Relaxed crystal structures

WO2 (P21/m), relaxed in r2SCAN:
{"group": "P2_1/m", "cell": {"a": 5.01, "b": 2.929, "c": 10.141, "beta": 95.98}, "sites": [["W", "2e", 0.2132, 0.25, 0.0035], ["W", "2e", 0.2881, 0.75, 0.5031], ["O", "2e", 0.1351, 0.75, 0.1315], ["O", "2e", 0.6089, 0.25, 0.0941], ["O", "2e", 0.4188, 0.25, 0.6312], ["O", "2e", 0.9313, 0.75, 0.5943]]}

BiO2 (P63/mmc), relaxed in r2SCAN:
{"group": "P6_3/mmc", "cell": {"a": 6.797, "c": 10.836}, "sites": [["Bi", "4f", "1/3", "2/3", 0.0599], ["O", "2c", "1/3", "2/3", 0.25], ["O", "6g", 0.5, 0, 0]]}

PoO2 (P42/mmc), relaxed in r2SCAN:
{"group": "P4_2/mmc", "cell": {"a": 4.095, "c": 5.617}, "sites": [["Po", "2c", 0, 0.5, 0], ["O", "2a", 0, 0, 0], ["O", "2f", 0.5, 0.5, 0.25]]}

PoO2 (P63/mmc), relaxed in r2SCAN:
{"group": "P6_3/mmc", "cell": {"a": 7.224, "c": 16.219}, "sites": [["Po", "4e", 0, 0, 0.1253], ["Po", "4f", "1/3", "2/3", 0.1251], ["O", "2b", 0, 0, 0.25], ["O", "2c", "1/3", "2/3", 0.25], ["O", "12k", 0.1666, 0.3332, 0.1087]]}

PoO2 (P63/mmc), relaxed in r2SCAN:
{"group": "P6_3/mmc", "cell": {"a": 7.274, "c": 8.398}, "sites": [["Po", "2b", 0, 0, 0.25], ["Po", "2c", "1/3", "2/3", 0.25], ["O", "2a", 0, 0, 0], ["O", "6h", 0.1701, 0.3402, 0.25]]}

BiO2 (P6/mmm), relaxed in r2SCAN:
{"group": "P6/mmm", "cell": {"a": 7.017, "c": 9.294}, "sites": [["Bi", "4h", "1/3", "2/3", 0.2814], ["O", "2d", "1/3", "2/3", 0.5], ["O", "6i", 0.5, 0, 0.2309]]}
